Relaxed structures from a DFT study of Ta at the (11-21)[1-100] symmetric tilt grain boundary in hcp Ru

They can include metastable forms and reference structures, such as a clean host or a free molecule. Learned potentials proposed many of the starting structures, and made any amorphous part.

A slab (Ru160Ta, net moment 1.8 μB), relaxed in r2SCAN with the first 28 atoms held:
161
Lattice="9.3673 0 0 -4.6836 8.9433 0 0 0 37.85" pbc="T T F"
Ru 1.324 0.808 16.659
Ru 6.008 0.808 16.659
Ru -1.018 5.279 16.659
Ru 3.666 5.279 16.659
Ru -0.171 2.824 17.26
Ru 4.512 2.824 17.26
Ru -2.513 7.295 17.26
Ru 2.17 7.295 17.26
Ru 3.639 0.375 17.881
Ru 8.323 0.375 17.881
Ru 1.298 4.847 17.881
Ru 5.981 4.847 17.881
Ru 2.342 2.521 18.608
Ru 7.025 2.521 18.608
Ru 0 6.993 18.608
Ru 4.683 6.993 18.608
Ru 1.017 0.392 19.326
Ru 5.701 0.392 19.326
Ru -1.324 4.863 19.326
Ru 3.359 4.863 19.326
Ru 0.151 2.844 19.934
Ru 4.834 2.844 19.934
Ru -2.191 7.316 19.934
Ru 2.492 7.316 19.934
Ru 3.34 0.829 20.549
Ru 8.024 0.829 20.549
Ru 0.998 5.301 20.549
Ru 5.682 5.301 20.549
Ta -0.114 1.92 5.827
Ru 1.355 4.053 6.445
Ru 6.018 4.039 6.478
Ru -0.962 8.544 6.5
Ru 3.692 8.506 6.453
Ru 2.121 1.622 7.013
Ru 6.794 1.647 6.997
Ru -0.186 6.106 7.05
Ru 4.496 6.118 7.037
Ru -0.981 3.643 7.581
Ru 3.714 3.675 7.605
Ru -3.318 8.126 7.596
Ru 1.368 8.159 7.596
Ru -2.52 5.697 8.216
Ru 2.173 5.723 8.243
Ru -0.178 1.205 8.273
Ru 4.518 1.21 8.271
Ru 1.363 3.264 8.893
Ru 6.046 3.259 8.906
Ru -0.991 7.729 8.921
Ru 3.694 7.721 8.943
Ru 2.143 0.812 9.548
Ru 6.824 0.811 9.544
Ru 4.489 5.281 9.544
Ru -0.196 5.305 9.553
Ru -0.976 2.839 10.204
Ru 3.701 2.837 10.198
Ru -3.32 7.315 10.191
Ru 1.361 7.311 10.194
Ru 4.484 0.405 10.847
Ru -2.535 4.883 10.831
Ru 2.143 4.877 10.83
Ru -0.195 0.396 10.875
Ru 1.363 2.438 11.493
Ru 6.048 2.438 11.492
Ru -0.979 6.908 11.504
Ru 3.703 6.898 11.495
Ru -0.193 4.467 12.129
Ru 4.489 4.468 12.126
Ru -2.534 8.941 12.129
Ru 2.149 8.94 12.129
Ru -0.985 2.034 12.773
Ru 3.706 2.03 12.769
Ru -3.322 6.499 12.764
Ru 1.362 6.503 12.766
Ru 2.147 4.061 13.41
Ru 6.829 4.062 13.411
Ru -0.196 8.535 13.42
Ru 4.487 8.534 13.412
Ru 1.363 1.622 14.066
Ru 6.048 1.62 14.064
Ru -0.978 6.089 14.064
Ru 3.705 6.09 14.065
Ru 4.485 3.65 14.715
Ru -0.199 3.651 14.715
Ru -2.542 8.123 14.715
Ru 2.144 8.122 14.717
Ru 3.7 1.198 15.355
Ru 8.386 1.198 15.355
Ru 1.359 5.671 15.352
Ru 6.042 5.671 15.353
Ru 2.177 3.227 15.994
Ru 6.862 3.227 15.995
Ru -0.164 7.698 15.994
Ru 4.519 7.698 15.996
Ru 2.49 3.248 21.212
Ru 7.174 3.248 21.212
Ru 0.148 7.72 21.213
Ru 4.832 7.719 21.212
Ru 0.962 1.221 21.85
Ru 5.645 1.222 21.85
Ru -1.38 5.693 21.85
Ru 3.304 5.693 21.85
Ru 0.177 3.672 22.486
Ru 4.861 3.672 22.487
Ru -2.165 8.143 22.487
Ru 2.519 8.144 22.487
Ru 3.298 1.64 23.141
Ru 7.982 1.64 23.141
Ru 0.957 6.112 23.141
Ru 5.64 6.112 23.141
Ru 2.517 4.081 23.789
Ru 7.201 4.081 23.789
Ru 0.176 8.552 23.789
Ru 4.859 8.553 23.789
Ru 0.957 2.053 24.435
Ru 5.641 2.053 24.435
Ru -1.385 6.524 24.435
Ru 3.299 6.524 24.435
Ru 2.515 0.02 25.076
Ru 7.198 0.02 25.076
Ru 0.173 4.492 25.076
Ru 4.857 4.492 25.076
Ru 3.3 2.456 25.716
Ru 7.984 2.456 25.716
Ru 0.958 6.927 25.716
Ru 5.642 6.927 25.716
Ru 0.176 0.423 26.351
Ru 4.86 0.423 26.351
Ru -2.165 4.894 26.351
Ru 2.518 4.895 26.351
Ru 0.955 2.869 27.009
Ru 5.639 2.869 27.009
Ru -1.387 7.341 27.009
Ru 3.297 7.341 27.009
Ru 2.52 0.831 27.649
Ru 7.203 0.831 27.65
Ru 0.178 5.303 27.65
Ru 4.862 5.303 27.65
Ru -1.389 3.279 28.304
Ru 3.295 3.28 28.304
Ru -3.731 7.751 28.304
Ru 0.953 7.751 28.304
Ru 0.164 1.25 28.927
Ru 4.847 1.25 28.927
Ru -2.178 5.721 28.926
Ru 2.505 5.721 28.927
Ru 0.974 3.682 29.625
Ru 5.658 3.681 29.625
Ru -1.368 8.153 29.625
Ru 3.316 8.153 29.625
Ru 2.542 1.672 30.236
Ru 7.225 1.672 30.236
Ru 0.199 6.144 30.236
Ru 4.884 6.144 30.236
Ru -1.375 4.099 30.796
Ru 3.309 4.098 30.796
Ru -3.717 8.571 30.796
Ru 0.967 8.57 30.795
Ru 0.185 2.038 31.352
Ru 4.869 2.038 31.351
Ru -2.157 6.509 31.351
Ru 2.527 6.51 31.352

A slab (Ru159Ta, net moment 3.1 μB), relaxed in r2SCAN with the first 28 atoms held:
160
Lattice="9.3673 0 0 -4.6836 8.9433 0 0 0 37.85" pbc="T T F"
Ru 1.324 0.808 16.659
Ru 6.008 0.808 16.659
Ru -1.018 5.279 16.659
Ru 3.666 5.279 16.659
Ru -0.171 2.824 17.26
Ru 4.512 2.824 17.26
Ru -2.513 7.295 17.26
Ru 2.17 7.295 17.26
Ru 3.639 0.375 17.881
Ru 8.323 0.375 17.881
Ru 1.298 4.847 17.881
Ru 5.981 4.847 17.881
Ru 2.342 2.521 18.608
Ru 7.025 2.521 18.608
Ru 0 6.993 18.608
Ru 4.683 6.993 18.608
Ru 1.017 0.392 19.326
Ru 5.701 0.392 19.326
Ru -1.324 4.863 19.326
Ru 3.359 4.863 19.326
Ru 0.151 2.844 19.934
Ru 4.834 2.844 19.934
Ru -2.191 7.316 19.934
Ru 2.492 7.316 19.934
Ru 3.34 0.829 20.549
Ru 8.024 0.829 20.549
Ru 0.998 5.301 20.549
Ru 5.682 5.301 20.549
Ru 1.373 4.048 6.498
Ru 6.056 4.047 6.498
Ru -0.969 8.519 6.498
Ru 3.716 8.52 6.498
Ru 2.155 1.637 7.053
Ru 6.84 1.636 7.053
Ru -0.186 6.108 7.053
Ru 4.497 6.11 7.054
Ru -0.954 3.683 7.613
Ru 3.73 3.683 7.613
Ru -3.296 8.154 7.612
Ru 1.388 8.154 7.613
Ru -0.179 1.22 8.224
Ru 4.504 1.22 8.223
Ru -2.521 5.691 8.223
Ru 2.163 5.691 8.224
Ru 1.352 3.259 8.922
Ru 6.036 3.259 8.922
Ru -0.989 7.731 8.922
Ru 3.694 7.731 8.922
Ru 2.14 0.817 9.546
Ru 6.824 0.817 9.546
Ru -0.202 5.289 9.546
Ru 4.482 5.289 9.546
Ru -0.976 2.84 10.2
Ru 3.708 2.84 10.2
Ru -3.318 7.312 10.2
Ru 1.366 7.312 10.2
Ru -0.197 0.406 10.841
Ru 4.486 0.407 10.841
Ru -2.539 4.878 10.841
Ru 2.144 4.878 10.841
Ru 1.363 2.434 11.5
Ru 6.047 2.434 11.5
Ru -0.978 6.905 11.5
Ru 3.705 6.905 11.5
Ru -0.194 4.467 12.13
Ru 4.49 4.467 12.13
Ru -2.536 8.939 12.13
Ru 2.148 8.939 12.13
Ru -0.981 2.031 12.766
Ru 3.703 2.031 12.766
Ru -3.323 6.503 12.767
Ru 1.361 6.503 12.767
Ru 2.146 4.063 13.412
Ru 6.83 4.063 13.412
Ru -0.196 8.534 13.412
Ru 4.487 8.534 13.412
Ru 1.364 1.619 14.065
Ru 6.048 1.619 14.065
Ru -0.978 6.091 14.065
Ru 3.706 6.091 14.066
Ru -0.199 3.651 14.716
Ru 4.484 3.651 14.716
Ru -2.541 8.122 14.716
Ru 2.143 8.122 14.716
Ru 3.701 1.198 15.355
Ru 8.384 1.198 15.355
Ru 1.359 5.67 15.355
Ru 6.043 5.67 15.355
Ru 2.177 3.227 15.995
Ru 6.861 3.226 15.995
Ru -0.165 7.698 15.995
Ru 4.519 7.698 15.995
Ru 2.489 3.247 21.212
Ru 7.174 3.248 21.212
Ru 0.148 7.72 21.212
Ru 4.831 7.718 21.21
Ru 5.646 1.221 21.849
Ru 3.304 5.693 21.85
Ru 0.96 1.222 21.851
Ru -1.381 5.694 21.851
Ru 0.177 3.672 22.488
Ru 4.861 3.671 22.485
Ru -2.165 8.144 22.487
Ru 2.521 8.145 22.488
Ru 3.299 1.641 23.142
Ru 7.982 1.642 23.143
Ru 0.958 6.111 23.141
Ru 5.64 6.112 23.141
Ru 2.518 4.082 23.791
Ru 7.2 4.08 23.79
Ru 0.175 8.552 23.786
Ru 4.86 8.556 23.795
Ru 0.961 2.055 24.433
Ru 5.639 2.053 24.433
Ru -1.385 6.524 24.435
Ru 3.299 6.523 24.437
Ru 2.515 0.022 25.077
Ru 7.194 0.019 25.074
Ru 0.171 4.491 25.074
Ru 4.855 4.492 25.076
Ru 3.299 2.456 25.721
Ru 7.984 2.454 25.717
Ru 0.957 6.929 25.712
Ru 5.645 6.923 25.716
Ru 0.177 0.417 26.338
Ru 4.863 0.421 26.348
Ru -2.163 4.891 26.355
Ru 2.517 4.898 26.354
Ru 0.955 2.872 27.007
Ru 5.638 2.868 27.007
Ru -1.384 7.33 27.012
Ru 3.297 7.342 27.009
Ru 7.197 0.83 27.65
Ru 4.857 5.3 27.649
Ru 2.521 0.833 27.661
Ru 0.176 5.313 27.651
Ru -1.385 3.275 28.312
Ru 3.293 3.284 28.31
Ru 0.953 7.744 28.307
Ru -3.733 7.752 28.295
Ru 0.158 1.247 28.906
Ru 4.828 1.238 28.913
Ru -2.178 5.727 28.919
Ru 2.508 5.731 28.929
Ru 0.971 3.654 29.649
Ru 5.65 3.691 29.619
Ru -1.359 8.139 29.629
Ru 3.326 8.152 29.638
Ru 7.202 1.665 30.229
Ru 0.208 6.129 30.244
Ru 4.885 6.126 30.241
Ru 2.597 1.68 30.25
Ru -1.372 4.114 30.79
Ru 3.308 4.109 30.8
Ru -3.691 8.528 30.797
Ru 0.963 8.562 30.8
Ta 0.074 1.927 31.373
Ru 4.881 2.043 31.364
Ru -2.155 6.508 31.367
Ru 2.53 6.52 31.365

A slab (Ru159Ta, net moment 1.1 μB), relaxed in r2SCAN with the first 28 atoms held:
160
Lattice="9.3673 0 0 -4.6836 8.9433 0 0 0 37.85" pbc="T T F"
Ru 1.324 0.808 16.659
Ru 6.008 0.808 16.659
Ru -1.018 5.279 16.659
Ru 3.666 5.279 16.659
Ru -0.171 2.824 17.26
Ru 4.512 2.824 17.26
Ru -2.513 7.295 17.26
Ru 2.17 7.295 17.26
Ru 3.639 0.375 17.881
Ru 8.323 0.375 17.881
Ru 1.298 4.847 17.881
Ru 5.981 4.847 17.881
Ru 2.342 2.521 18.608
Ru 7.025 2.521 18.608
Ru 0 6.993 18.608
Ru 4.683 6.993 18.608
Ru 1.017 0.392 19.326
Ru 5.701 0.392 19.326
Ru -1.324 4.863 19.326
Ru 3.359 4.863 19.326
Ru 0.151 2.844 19.934
Ru 4.834 2.844 19.934
Ru -2.191 7.316 19.934
Ru 2.492 7.316 19.934
Ru 3.34 0.829 20.549
Ru 8.024 0.829 20.549
Ru 0.998 5.301 20.549
Ru 5.682 5.301 20.549
Ru 1.372 4.048 6.491
Ru 6.055 4.048 6.491
Ru -0.97 8.52 6.491
Ru 3.713 8.52 6.491
Ru 2.156 1.632 7.057
Ru 6.84 1.631 7.057
Ru -0.186 6.103 7.057
Ru 4.498 6.103 7.057
Ru -0.954 3.68 7.615
Ru 3.73 3.68 7.615
Ru -3.295 8.152 7.615
Ru 1.388 8.152 7.615
Ru -0.177 1.22 8.223
Ru 4.507 1.22 8.223
Ru -2.519 5.691 8.223
Ru 2.165 5.691 8.223
Ru 1.351 3.26 8.921
Ru 6.035 3.26 8.921
Ru -0.99 7.732 8.921
Ru 3.693 7.732 8.921
Ru 2.14 0.818 9.547
Ru 6.823 0.818 9.547
Ru -0.202 5.289 9.547
Ru 4.481 5.289 9.547
Ru -0.976 2.84 10.2
Ru 3.708 2.84 10.2
Ru -3.318 7.312 10.2
Ru 1.366 7.312 10.2
Ru -0.197 0.406 10.841
Ru 4.487 0.406 10.841
Ru -2.538 4.878 10.841
Ru 2.145 4.878 10.841
Ru 1.364 2.434 11.499
Ru 6.047 2.434 11.499
Ru -0.978 6.906 11.499
Ru 3.706 6.906 11.499
Ru -0.194 4.467 12.131
Ru 4.49 4.467 12.131
Ru -2.536 8.939 12.131
Ru 2.148 8.939 12.131
Ru -0.981 2.031 12.766
Ru 3.703 2.031 12.767
Ru -3.322 6.503 12.766
Ru 1.361 6.503 12.766
Ru 2.146 4.063 13.412
Ru 6.83 4.063 13.412
Ru -0.196 8.534 13.412
Ru 4.488 8.534 13.412
Ru 1.364 1.62 14.065
Ru 6.048 1.62 14.066
Ru -0.978 6.091 14.065
Ru 3.706 6.091 14.066
Ru -0.199 3.651 14.716
Ru 4.484 3.651 14.716
Ru -2.541 8.122 14.716
Ru 2.143 8.122 14.716
Ru 3.701 1.198 15.354
Ru 8.385 1.198 15.354
Ru 1.359 5.67 15.354
Ru 6.043 5.67 15.354
Ru 2.177 3.227 15.995
Ru 6.861 3.227 15.995
Ru -0.164 7.698 15.995
Ru 4.519 7.698 15.995
Ru 2.49 3.248 21.214
Ru 7.173 3.249 21.213
Ru 0.148 7.72 21.212
Ru 4.832 7.72 21.213
Ru 5.645 1.221 21.849
Ru 0.96 1.223 21.854
Ru -1.38 5.694 21.851
Ru 3.304 5.692 21.851
Ru 0.176 3.672 22.485
Ru 4.861 3.672 22.485
Ru -2.165 8.143 22.489
Ru 2.519 8.144 22.487
Ru 3.299 1.641 23.14
Ru 7.982 1.64 23.141
Ru 0.957 6.111 23.142
Ru 5.641 6.112 23.142
Ru 2.518 4.082 23.79
Ru 7.202 4.081 23.792
Ru 0.175 8.554 23.786
Ru 4.859 8.551 23.787
Ru 0.956 2.051 24.432
Ru 5.642 2.053 24.431
Ru -1.383 6.526 24.436
Ru 3.299 6.524 24.439
Ru 2.514 0.023 25.075
Ru 7.199 0.017 25.079
Ru 0.172 4.491 25.079
Ru 4.856 4.493 25.076
Ru 3.303 2.457 25.719
Ru 7.98 2.456 25.722
Ru 0.963 6.934 25.71
Ru 5.642 6.924 25.718
Ru 0.174 0.424 26.354
Ru 4.86 0.422 26.352
Ru -2.161 4.897 26.353
Ru 2.517 4.888 26.361
Ru 0.965 2.865 27.001
Ru 5.637 2.858 27.012
Ru -1.39 7.346 27.013
Ru 3.297 7.345 27.003
Ru 7.204 0.822 27.65
Ru 0.173 5.314 27.641
Ru 4.856 5.3 27.645
Ru 2.516 0.834 27.653
Ru -1.393 3.273 28.312
Ru 3.283 3.266 28.305
Ru -3.724 7.738 28.299
Ru 0.952 7.738 28.308
Ru 0.163 1.24 28.93
Ru 4.838 1.248 28.925
Ru -2.173 5.71 28.936
Ru 2.527 5.742 28.925
Ru 5.664 3.674 29.593
Ru 3.311 8.146 29.649
Ru -1.383 8.154 29.604
Ta 0.938 3.692 29.777
Ru 7.223 1.65 30.231
Ru 4.889 6.155 30.234
Ru 2.562 1.624 30.267
Ru 0.175 6.193 30.262
Ru 3.394 4.062 30.824
Ru -3.733 8.589 30.796
Ru 0.966 8.612 30.793
Ru -1.435 4.076 30.855
Ru 2.487 6.443 31.347
Ru 0.126 1.978 31.426
Ru 4.909 2.066 31.377
Ru -2.176 6.518 31.356

A slab (Ru159Ta, net moment 0.6 μB), relaxed in r2SCAN with the first 28 atoms held:
160
Lattice="9.3673 0 0 -4.6836 8.9433 0 0 0 37.85" pbc="T T F"
Ru 1.324 0.808 16.659
Ru 6.008 0.808 16.659
Ru -1.018 5.279 16.659
Ru 3.666 5.279 16.659
Ru -0.171 2.824 17.26
Ru 4.512 2.824 17.26
Ru -2.513 7.295 17.26
Ru 2.17 7.295 17.26
Ru 3.639 0.375 17.881
Ru 8.323 0.375 17.881
Ru 1.298 4.847 17.881
Ru 5.981 4.847 17.881
Ru 2.342 2.521 18.608
Ru 7.025 2.521 18.608
Ru 0 6.993 18.608
Ru 4.683 6.993 18.608
Ru 1.017 0.392 19.326
Ru 5.701 0.392 19.326
Ru -1.324 4.863 19.326
Ru 3.359 4.863 19.326
Ru 0.151 2.844 19.934
Ru 4.834 2.844 19.934
Ru -2.191 7.316 19.934
Ru 2.492 7.316 19.934
Ru 3.34 0.829 20.549
Ru 8.024 0.829 20.549
Ru 0.998 5.301 20.549
Ru 5.682 5.301 20.549
Ru 1.372 4.048 6.491
Ru 6.055 4.048 6.491
Ru -0.97 8.519 6.491
Ru 3.714 8.52 6.491
Ru 2.156 1.631 7.057
Ru 6.84 1.631 7.057
Ru -0.185 6.103 7.057
Ru 4.498 6.103 7.057
Ru -0.954 3.68 7.615
Ru 3.73 3.68 7.615
Ru -3.296 8.152 7.615
Ru 1.388 8.152 7.615
Ru -0.177 1.22 8.223
Ru 4.506 1.22 8.222
Ru -2.519 5.691 8.223
Ru 2.164 5.691 8.223
Ru 1.351 3.26 8.921
Ru 6.035 3.26 8.921
Ru -0.991 7.731 8.921
Ru 3.693 7.732 8.921
Ru 2.14 0.818 9.547
Ru 6.823 0.818 9.547
Ru -0.202 5.289 9.547
Ru 4.481 5.289 9.547
Ru -0.976 2.84 10.2
Ru 3.707 2.84 10.2
Ru -3.318 7.312 10.2
Ru 1.366 7.312 10.2
Ru -0.197 0.406 10.841
Ru 4.487 0.406 10.841
Ru -2.539 4.878 10.841
Ru 2.145 4.878 10.841
Ru 1.364 2.434 11.499
Ru 6.047 2.434 11.499
Ru -0.978 6.906 11.499
Ru 3.706 6.906 11.499
Ru -0.194 4.467 12.131
Ru 4.49 4.467 12.131
Ru -2.536 8.939 12.13
Ru 2.148 8.939 12.131
Ru -0.981 2.031 12.766
Ru 3.703 2.031 12.766
Ru -3.322 6.503 12.766
Ru 1.361 6.503 12.766
Ru 2.146 4.063 13.412
Ru 6.83 4.063 13.412
Ru -0.196 8.534 13.412
Ru 4.488 8.534 13.412
Ru 1.364 1.62 14.065
Ru 6.048 1.619 14.065
Ru -0.978 6.091 14.065
Ru 3.706 6.091 14.066
Ru -0.199 3.651 14.716
Ru 4.485 3.65 14.716
Ru -2.541 8.122 14.716
Ru 2.143 8.122 14.716
Ru 3.701 1.198 15.355
Ru 8.385 1.198 15.355
Ru 1.359 5.67 15.355
Ru 6.043 5.67 15.354
Ru 2.178 3.226 15.995
Ru 6.861 3.227 15.995
Ru -0.164 7.698 15.995
Ru 4.519 7.698 15.995
Ru 2.49 3.247 21.213
Ru 7.174 3.247 21.212
Ru 0.148 7.72 21.212
Ru 4.831 7.72 21.212
Ru -1.38 5.694 21.85
Ru 0.962 1.222 21.852
Ru 5.646 1.222 21.851
Ru 3.303 5.693 21.85
Ru 0.177 3.671 22.488
Ru 4.861 3.672 22.488
Ru -2.163 8.145 22.491
Ru 2.519 8.143 22.486
Ru 3.3 1.641 23.139
Ru 7.982 1.64 23.141
Ru 0.957 6.111 23.143
Ru 5.64 6.111 23.143
Ru 2.517 4.079 23.79
Ru 7.2 4.081 23.788
Ru 0.175 8.553 23.789
Ru 4.858 8.553 23.788
Ru 0.957 2.053 24.438
Ru 5.64 2.053 24.437
Ru -1.383 6.52 24.433
Ru 3.299 6.526 24.43
Ru 2.518 0.018 25.069
Ru 7.197 0.02 25.072
Ru 0.174 4.491 25.081
Ru 4.855 4.493 25.075
Ru 3.302 2.456 25.721
Ru 7.985 2.458 25.713
Ru 0.957 6.925 25.722
Ru 5.642 6.929 25.713
Ru 0.174 0.424 26.356
Ru 4.864 0.426 26.358
Ru -2.163 4.891 26.352
Ru 2.513 4.9 26.35
Ru 0.958 2.866 27.022
Ru 5.64 2.875 27.006
Ru -1.387 7.337 27.005
Ru 3.293 7.335 27.008
Ru 2.504 0.83 27.638
Ru 7.206 0.823 27.652
Ru 0.178 5.302 27.655
Ru 4.86 5.32 27.651
Ru -1.38 3.277 28.302
Ru 3.291 3.274 28.312
Ru -3.727 7.749 28.3
Ru 0.949 7.75 28.314
Ru 0.169 1.236 28.916
Ru 4.878 1.258 28.927
Ru -2.188 5.702 28.92
Ru 2.499 5.701 28.936
Ru 5.661 3.68 29.611
Ru -1.377 8.139 29.609
Ru 3.299 8.147 29.606
Ru 0.96 3.676 29.655
Ru 7.233 1.663 30.228
Ru 4.887 6.149 30.218
Ru 0.201 6.146 30.255
Ta 2.604 1.641 30.356
Ru -1.385 4.121 30.793
Ru 3.372 4.115 30.825
Ru -3.768 8.545 30.827
Ru 0.941 8.588 30.804
Ru 0.119 1.948 31.394
Ru 4.918 2.094 31.414
Ru -2.155 6.539 31.354
Ru 2.518 6.528 31.352
